Relaxed crystal structures

Sn3N4 (Fd-3m), relaxed in r2SCANh:
{"group": "Fd-3m", "origin": 2, "cell": {"a": 9.001}, "sites": [["Sn", "8a", 0.125, 0.125, 0.125], ["Sn", "16d", 0.5, 0.5, 0.5], ["N", "32e", 0.2589, 0.2589, 0.2589]]}
